Relaxed structures: amorphous Hf68Ba32 oxynitride with 46% N

A learned potential made each cell by melting and quenching, and DFT then relaxed it at 0 K.

A cell of the glass, with its volume free (Ba13Hf28N26O30), relaxed in r2SCAN+rVV10:
97
Lattice="11.6481 0 0 0 11.6481 0 0 0 11.6481" pbc="T T T"
Hf 9.059 3.49 0.043
N 10.942 2.705 0.1
Hf 6.809 6.583 0.074
Ba 4.883 3.516 0.339
Hf 3.076 7.221 0.413
O 4.953 1.014 0.613
O 0.965 7.505 0.716
O 11.424 10.552 0.661
O 7.714 2.289 0.882
O 8.139 7.881 0.897
N 2.949 9.224 0.948
Hf 4.934 9.767 0.862
Ba 2.153 0.539 1.509
O 1.894 3.097 1.528
O 6.33 5.404 1.627
O 6.886 10.572 1.577
Ba 9.43 0.103 1.807
Hf 11.483 3.204 1.997
O 9.71 4.235 1.986
N 3.555 6.004 2.081
Ba 10.401 6.671 2.136
Hf 5.685 0.831 2.402
O 5.505 8.464 2.483
Hf 7.63 8.795 2.642
N 4.328 11.019 2.815
O 11.19 1.515 2.949
Hf 2.585 4.431 2.921
O 0.654 4.909 3.041
O 9.629 9.047 2.964
Hf 5.411 6.463 3.225
O 7.444 1.139 3.487
N 4.45 2.284 3.476
Ba 7.759 3.744 3.479
O 7.415 6.964 3.519
Ba 1.92 8.081 3.763
Hf 5.07 9.669 4.229
Hf 3.446 0.566 4.635
N 7.194 9.603 4.554
O 5.717 5.092 4.727
N 1.441 0.545 4.813
N 2.954 4.67 4.889
N 4.601 7.699 4.909
Hf 10.021 9.209 4.944
N 9.627 11.259 4.937
Hf 11.111 1.067 5.027
O 10.408 7.07 5.131
Hf 7.604 11.538 5.052
O 0.317 9.437 5.192
O 5.472 11.538 5.231
Hf 4.664 3.319 5.333
N 3.244 10.171 5.345
O 10.5 2.899 5.36
Ba 0.662 4.49 6.138
Hf 3.821 6.099 6.102
O 6.34 2.472 6.156
Ba 7.084 7.333 6.176
N 3.716 1.744 6.344
Hf 1.301 10.724 6.344
N 2.292 7.267 6.682
Hf 3.783 8.941 6.905
N 7.624 0.232 7.146
N 11.297 0.169 7.077
Hf 5.535 0.74 7.109
Ba 8.665 2.862 7.098
Hf 10.179 6.973 7.105
N 9.48 8.913 7.052
N 4.216 4.463 7.413
N 8.74 5.671 7.521
Hf 9.445 10.936 7.539
O 5.097 10.231 7.853
N 4.894 7.339 7.97
N 2.341 9.799 8.089
Hf 3.3 2.773 8.244
O 1.327 2.908 8.338
O 0.049 6.394 8.29
Hf 1.569 7.734 8.621
N 4.531 1.192 8.93
Hf 4.362 5.609 9.165
Hf 7.987 5.15 9.385
Hf 3.669 11.048 9.413
Hf 5.657 8.532 9.534
O 9.361 11.117 9.507
N 8.505 3.249 9.695
Ba 11.608 0.895 9.764
O 7.414 7.723 9.789
O 0.339 8.828 9.818
O 3.384 3.935 9.975
N 2.668 6.737 10.028
N 6.085 5.249 10.188
Ba 0.873 4.589 10.274
Ba 7.009 0.739 10.404
Ba 9.548 8.792 10.539
N 5.171 10.302 10.526
O 2.091 11.218 10.683
O 8.804 5.587 11.188
N 5.11 7.765 11.45
Hf 1.143 9.462 11.528

A cell of the glass, with its volume free (Ba14Hf28N26O31), relaxed in r2SCAN+rVV10:
99
Lattice="11.6784 0 0 0 11.6784 0 0 0 11.6784" pbc="T T T"
N 0.112 5.588 0.078
Ba 4.872 3.387 0.267
Hf 3.591 0.252 0.562
Hf 1.612 4.15 0.553
N 11.23 8.719 0.583
N 2.579 2.097 0.79
O 7.194 4.5 0.914
Hf 10.112 4.448 0.955
Hf 9.215 8.076 1.036
N 11.616 11.667 0.994
N 11.61 2.982 1.119
Hf 1.289 10.054 1.281
Ba 6.051 9.137 1.413
O 5.462 0.082 1.514
Hf 10.21 1.447 1.675
Hf 0.396 6.957 1.733
O 10.065 6.304 2.012
N 1.994 5.452 2.121
O 4.765 7.229 2.23
N 2.518 11.408 2.267
Hf 1.363 1.375 2.379
N 9.266 3.138 2.411
N 1.704 8.386 2.525
O 5.861 2.614 2.585
Hf 7.508 3.908 2.84
N 8.436 8.468 2.86
O 8.503 0.26 3.013
Hf 6.514 0.802 3.239
Hf 3.129 6.911 3.18
N 11.175 1.284 3.543
O 11.635 6.836 3.855
O 6.531 10.325 3.908
N 8.15 5.492 3.96
O 2.1 2.217 4.055
Ba 0.278 4.205 4.148
Hf 9.593 7.06 4.127
Hf 8.52 9.997 4.223
Ba 3.798 10.719 4.236
Ba 6.214 7.168 4.433
Hf 9.44 1.595 4.53
Ba 4.205 3.322 4.63
Hf 0.895 8.754 4.597
O 10.443 9.128 4.605
N 7.597 2.679 4.685
O 3.962 5.812 4.789
N 3.005 8.206 4.928
O 5.576 0.912 4.974
N 1.357 10.568 5.398
O 8.9 0.001 5.705
O 8.126 8.428 5.708
O 10.196 3.005 5.786
Hf 8.564 4.366 5.771
Ba 0.964 1.348 6.113
N 9.863 6.074 6.054
Hf 3.003 6.719 6.412
Hf 6.766 1.831 6.543
N 1.575 5.069 6.482
O 7.032 5.755 6.486
N 0.968 8.054 6.666
Hf 2.336 9.821 7.021
Hf 0.066 6.343 7.08
N 5.127 2.824 7.157
Ba 10.452 10.147 7.185
O 3.784 11.338 7.186
Ba 5.999 9.8 7.283
Hf 8.458 7.055 7.406
N 7.802 3.364 7.493
O 3.662 8.278 7.715
O 4.051 5.42 7.897
Hf 6.101 4.584 7.954
O 6.379 0.513 8.094
O 2.532 2.287 8.203
Hf 4.288 1.283 8.279
O 8.434 8.918 8.316
O 1.195 10.648 8.335
Hf 2.188 4.388 8.479
O 10.169 6.685 8.637
N 1.161 6.158 8.94
N 7.133 6.509 8.996
Ba 9.546 2.236 9.116
O 0.197 3.567 9.09
O 10.544 11.288 9.579
Hf 11.168 5.305 9.839
Ba 0.837 8.607 9.828
O 6.072 4.163 9.92
Ba 4.225 7.064 9.918
Ba 1.182 0.994 10.116
Hf 7.613 8.358 10.082
O 5.879 9.244 10.098
O 4.373 1.039 10.309
O 2.778 4.459 10.547
Ba 6.838 0.093 10.702
N 9.441 4.341 10.686
Hf 7.623 5.258 10.74
N 2.516 10.36 11.394
Hf 10.176 10.785 11.415
N 8.464 9.668 11.527
O 9.123 0.852 11.671
N 7.836 7.035 11.671

A cell of the glass, with its volume free (Ba13Hf28N26O30), relaxed in r2SCAN+rVV10:
97
Lattice="11.6579 0 0 0 11.6579 0 0 0 11.6579" pbc="T T T"
Hf 0.123 5.876 0.06
O 10.743 8.849 0.063
O 6.697 5.135 0.174
N 7.52 8.441 0.391
Hf 0.857 0.833 0.643
O 5.546 1.869 0.679
N 2.586 2.082 0.707
N 1.858 7.042 0.655
Hf 9.153 9.923 0.728
N 2.259 10.914 0.706
Hf 8.124 6.576 0.874
N 10.522 11.585 0.918
O 10.103 6.138 1.15
Hf 4.064 0.542 1.2
N 0.972 4.503 1.436
N 5.225 10.47 1.555
Ba 10.299 3.601 1.998
Ba 5.05 7.831 2.033
Ba 0.887 9.134 2.052
Ba 6.603 3.567 2.178
Hf 2.138 5.869 2.416
Hf 2.118 2.826 2.469
O 3.651 4.552 2.455
N 0.508 1.481 2.64
O 7.274 6.241 2.646
O 9.174 10.123 2.731
Hf 10.365 0.306 3.024
O 3.796 1.446 3.062
O 2.898 7.7 3.315
Ba 6.837 11.404 3.254
N 8.83 1.605 3.383
N 1.202 5.822 4.258
Ba 2.078 0.193 4.594
O 11.217 11.106 4.629
O 1.92 2.918 4.852
Ba 4.387 3.705 4.918
Hf 8.722 2.925 4.958
Hf 2.489 7.148 5.207
N 7.074 4.098 5.28
Ba 7.192 6.565 5.259
N 10.471 3.737 5.4
O 4.479 6.425 5.413
O 1.314 8.794 5.481
Ba 10.26 8.982 5.634
O 6.462 10.804 5.619
Hf 0.744 4.389 5.659
O 5.786 1.825 6.728
Hf 7.352 0.511 6.783
N 8.591 2.164 6.809
O 2.262 5.482 6.775
O 3.244 8.012 7.124
O 2.588 11.176 7.123
O 8.873 10.778 7.162
Ba 11.185 0.42 7.357
Hf 6.783 3.559 7.387
O 4.835 4.276 7.378
N 11.182 5.541 7.363
Hf 1.814 9.412 7.402
Hf 4.386 6.217 7.509
Ba 5.147 9.766 7.508
Hf 10.115 3.547 7.567
O 0.589 3.141 7.697
O 11.52 9.546 7.699
N 6.214 6.923 7.87
Ba 3.603 1.988 8.176
N 8.523 4.604 8.355
Hf 1.286 5.357 8.627
O 7.058 0.303 8.718
N 9.309 8.23 8.94
Hf 10.113 6.15 8.976
O 10.284 2.024 9.127
Hf 8.384 10.36 9.102
O 3.205 6.247 9.293
Hf 7.381 7.5 9.43
N 6.671 9.321 9.414
N 6.224 3.047 9.509
N 1.836 9.367 9.546
O 2.24 3.79 9.582
Hf 11.252 9 9.717
Hf 0.51 2.721 9.848
N 0.44 7.046 9.758
O 10.239 10.891 9.799
N 1.365 0.829 9.994
N 11.253 4.671 10.059
Hf 7.755 4.107 10.335
Hf 2.686 11.034 10.394
O 8.58 6.099 10.52
Hf 2.603 7.717 10.522
N 4.72 11.619 10.521
Hf 6.517 1.279 10.622
Hf 9.678 1.038 10.958
O 4.37 8.487 11.11
N 7.898 11.247 11.19
Ba 4.047 4.12 11.291
Hf 5.906 9.924 11.332
N 8.263 2.474 11.412
O 11.203 2.293 11.587

A cell of the glass, with its volume free (Ba13Hf29N26O32), relaxed in r2SCAN+rVV10:
100
Lattice="11.797 0 0 0 11.797 0 0 0 11.797" pbc="T T T"
O 2.009 2.407 0.112
N 11.276 1.114 0.306
O 7.558 4.959 0.345
Hf 9.387 8.575 0.252
Hf 0.081 3.175 0.436
Hf 0.037 6.344 0.356
Hf 6.37 8.327 0.351
O 5.204 6.638 0.467
N 5.444 10.11 0.547
Hf 3.837 2.308 0.887
Hf 7.006 11.606 1.108
N 10.074 3.982 1.23
O 1.061 4.805 1.197
N 5.87 1.407 1.287
Hf 8.36 2.969 1.401
Hf 5.789 4.901 1.372
O 1.267 7.673 1.379
N 8.82 0.881 1.549
O 10.592 7.42 1.69
N 7.812 8.398 1.7
N 10.107 9.969 1.811
Hf 10.78 0.149 2.006
O 0.815 10.796 2.178
O 3.266 0.831 2.337
N 4.237 3.649 2.406
Hf 0.045 8.776 2.612
N 7.178 3.823 2.879
Ba 2.403 5.914 3.001
Ba 8.784 6.181 3.067
Hf 5.159 0.716 3.243
Hf 8.364 9.807 3.171
N 6.816 11.191 3.199
O 5.411 5.94 3.254
Hf 2.361 10.848 3.54
Ba 5.151 8.604 3.605
O 11.06 1.139 3.747
N 2.087 8.871 3.862
Hf 5.345 4.028 4.069
O 4.269 10.999 4.21
O 0.422 4.889 4.305
Ba 8.428 1.676 4.465
Ba 1.645 2.623 4.512
N 11.149 8.104 4.487
O 5.65 1.968 4.729
N 7.76 8.56 4.662
O 9.48 10.709 4.667
N 1.407 11.365 5.22
O 3.796 4.225 5.341
Hf 11.177 11.634 5.366
Hf 11.341 6.058 5.58
Hf 9.622 8.828 5.807
Hf 1.095 8.958 5.76
N 9.278 6.581 5.96
Ba 6.375 10.868 6.18
Hf 7.157 7.449 6.391
O 5.328 8.414 6.388
O 1.014 7.02 6.517
O 8.5 2.917 6.651
Ba 3.566 6.401 6.675
O 10.862 1.09 6.761
N 11.157 9.973 6.773
O 2.2 1.842 6.886
N 6.717 5.518 6.954
O 10.911 4.814 7.114
Hf 8.698 4.875 7.109
N 2.457 9.446 7.134
Ba 4.611 2.428 7.188
Hf 2.226 11.587 7.222
O 4.191 11.627 7.451
N 8.316 8.618 7.6
N 8.46 11.575 7.741
Hf 8.367 1.683 8.248
Hf 4.153 9.261 8.219
Ba 0.263 2.877 8.377
Hf 10.659 11.392 8.394
O 0.858 0.015 8.742
Ba 10.946 7.308 8.794
O 5.983 10.15 8.845
O 6.53 2.379 8.898
O 4.258 7.358 8.905
O 8.744 4.941 9.096
Hf 7.997 9.921 9.18
N 10.041 1.47 9.341
Ba 6.279 5.848 9.62
N 3.449 10.02 9.979
N 9.903 10.453 10.184
O 0.9 6.887 10.493
Hf 5.097 10.989 10.514
O 11.32 4.175 10.637
N 7.693 8.488 10.704
N 7.277 0.127 10.775
O 4.391 1.099 10.811
Hf 6.304 2.034 10.829
Hf 9.359 4.808 11.04
Hf 9.471 0.629 11.077
O 8.249 2.678 11.155
N 9.947 6.715 11.173
Ba 3.036 7.809 11.196
Ba 1.636 11.635 11.227
O 5.151 3.653 11.584

A cell of the glass, with its volume free (Ba13Hf28N26O30), relaxed in r2SCAN+rVV10:
97
Lattice="11.517 0 0 0 11.517 0 0 0 11.517" pbc="T T T"
O 4.288 5.092 0.076
Ba 1.411 1.379 0.39
O 8.569 9.194 0.35
O 8.731 1.884 0.55
N 6.323 7.064 0.586
Ba 0.147 9.23 0.563
O 7.27 4.182 0.689
Hf 4.862 11.002 0.949
O 10.691 0.028 1.15
Ba 3.978 7.769 1.118
Hf 6.788 2.223 1.214
O 2.774 10.125 1.315
Ba 8.78 6.43 1.416
N 4.682 2.661 1.566
O 2.404 5.883 1.824
O 6.011 9.678 2.002
Hf 4.019 4.68 2.159
Hf 9.744 1.339 2.286
O 10.584 3.078 2.451
Ba 8.573 9.934 2.711
N 7.551 1.302 2.919
O 1.907 0.981 3.002
O 4.446 11.423 3.022
Hf 3.728 1.887 3.142
Hf 2.378 10.498 3.237
O 10.081 7.283 3.432
O 0.538 9.679 3.419
N 2.894 3.725 3.623
Ba 1.16 6.893 3.714
N 5.192 5.335 3.751
Hf 5.506 9.383 3.944
Ba 8.464 3.742 3.98
N 3.534 8.881 4.018
N 7.165 7.989 4.155
N 10.225 0.717 4.399
Ba 0.535 2.937 4.49
Hf 6.473 1.017 4.691
N 4.837 2.188 4.863
Hf 8.991 7.567 5.027
Hf 4.161 4.091 5.242
Hf 6.298 6.312 5.194
Hf 11.256 10.694 5.161
O 9.663 9.456 5.434
O 1.921 10.855 5.4
N 5.819 10.705 5.468
N 8.253 5.664 5.561
O 0.159 5.695 5.824
N 7.553 2.136 5.93
Hf 2.809 8.992 6.02
N 3.003 6.913 6.123
N 10.25 3.201 6.51
Hf 9.314 1.309 6.699
N 5.57 4.805 6.738
N 6.057 7.804 6.735
Ba 3.562 0.858 6.751
O 3.043 3.533 6.892
Hf 9.946 5.166 6.882
N 0.966 8.567 6.953
Hf 1.313 6.542 7.23
O 7.978 11.059 7.236
N 10.854 11.231 7.224
N 9.319 7.44 7.345
Hf 6.115 9.931 7.423
Hf 7.19 3.409 7.556
Hf 9.278 9.532 7.576
Hf 4.371 7.154 7.729
N 3.967 9.25 7.769
O 8.365 4.883 8.226
Hf 7.4 6.86 8.194
Ba 0.898 2.436 8.306
Hf 0.643 9.976 8.4
O 8.646 2.049 8.494
Hf 4.26 4.261 8.485
O 11.244 5.763 8.549
O 5.13 0.012 8.649
O 2.772 5.831 8.602
O 2.031 11.458 8.737
N 7.414 9.02 8.804
N 5.947 3.156 9.146
N 5.507 6.169 9.133
N 10.48 9.289 9.351
O 3.334 2.729 9.523
Hf 10.122 7.243 9.57
Hf 3.488 10.207 9.631
Hf 4.979 1.533 9.99
O 1.886 9.11 9.998
N 8.219 6.728 10.171
Ba 8.69 0.036 10.317
O 0.283 3.087 10.519
Ba 9.393 3.764 10.461
Ba 1.57 5.267 10.935
Hf 7.039 8.495 10.871
O 5.029 9.52 10.913
O 3.591 0.287 10.973
Hf 6.133 5.449 10.995
O 10.967 6.823 11.325
N 6.208 0.717 11.481

A cell of the glass, with its volume free (Ba13Hf28N26O30), relaxed in r2SCAN+rVV10:
97
Lattice="11.6783 0 0 0 11.6783 0 0 0 11.6783" pbc="T T T"
N 1.151 3.227 0.733
O 11.483 5.519 0.687
N 0.999 0.389 0.78
N 5.242 8.4 0.821
N 9.639 0.095 0.959
O 3.694 2.02 1
Hf 9.315 5.162 0.956
Ba 2.305 9.691 1.026
Hf 10.969 1.65 1.143
N 3.479 5.377 1.189
O 7.4 5.68 1.307
O 9.733 3.311 1.798
Hf 9.985 9.878 1.756
O 5.974 11.506 1.77
N 11.338 8.222 1.941
Hf 1.642 4.84 1.979
Hf 4.36 7.081 2.039
N 8.154 8.921 2.018
Ba 7.59 1.762 2.114
Hf 6.247 9.633 2.128
Hf 2.088 1.708 2.164
Hf 7.752 6.999 2.867
N 9.491 5.705 3.03
O 3.314 8.356 3.191
N 11.488 2.038 3.275
N 2.307 3.509 3.402
N 0.486 5.69 3.518
N 5.786 6.87 3.533
O 10.824 10.433 3.493
Hf 10.78 7.224 3.633
Hf 10.672 4.006 3.72
N 2.302 0.667 3.957
O 5.929 9.694 4.119
Ba 4.689 4.316 4.19
Hf 10.683 0.51 4.445
N 8.674 0.61 4.406
O 6.441 2.544 4.465
O 8.85 7.676 4.54
Ba 4.794 0.318 4.702
Ba 1.432 9.824 4.822
Hf 4.612 8.307 4.883
Hf 1.567 2.312 5.045
O 9.259 3.493 5.138
O 3.279 6.585 5.329
Hf 1.29 5.88 5.439
O 0.079 7.462 5.489
Ba 8.176 9.875 5.531
Hf 7.912 1.914 5.642
N 0.254 4.126 5.629
O 3.719 9.832 5.794
N 11.641 1.452 6.148
O 10.673 10.588 6.181
Ba 7.688 5.993 6.397
O 2.888 2.663 6.559
O 5.428 7.715 6.639
O 6.636 0.707 6.732
Hf 10.487 3.324 6.852
O 5.346 4.854 6.961
Hf 4.095 6.299 7.259
O 2.244 5.331 7.43
N 9.202 1.648 7.514
Hf 10.822 0.265 7.617
Ba 11.118 8.595 7.894
N 9.115 4.416 8.016
O 1.895 7.996 7.953
Ba 5.205 2.693 8.224
Hf 1.898 3.444 8.269
Hf 7.612 0.264 8.523
O 8.429 7.361 8.543
Ba 3.89 9.634 8.465
O 11.636 3.305 8.623
N 9.296 10.875 9.009
O 4.036 6.802 9.194
O 6.24 10.678 9.241
N 0.383 11.371 9.207
Hf 9.517 5.908 9.427
Hf 9.14 2.734 9.515
Hf 1.874 6.674 9.473
N 2.826 2.164 9.636
N 11.444 6.438 9.565
N 7.414 1.742 9.845
N 1.944 4.648 10.043
Hf 1.703 0.63 10.471
Ba 7.831 8.983 10.471
O 5.058 3.758 10.569
O 3.106 10.958 10.6
Hf 10.457 11.377 10.601
N 10.782 1.903 10.703
Hf 0.059 4.011 10.794
N 9.5 4.31 10.772
Ba 5.914 5.984 10.826
Ba 5.254 0.618 11.15
O 1.579 7.809 11.121
Hf 3.26 3.555 11.305
O 10.502 9.435 11.348
O 9.311 6.906 11.366
Hf 11.316 7.5 11.654
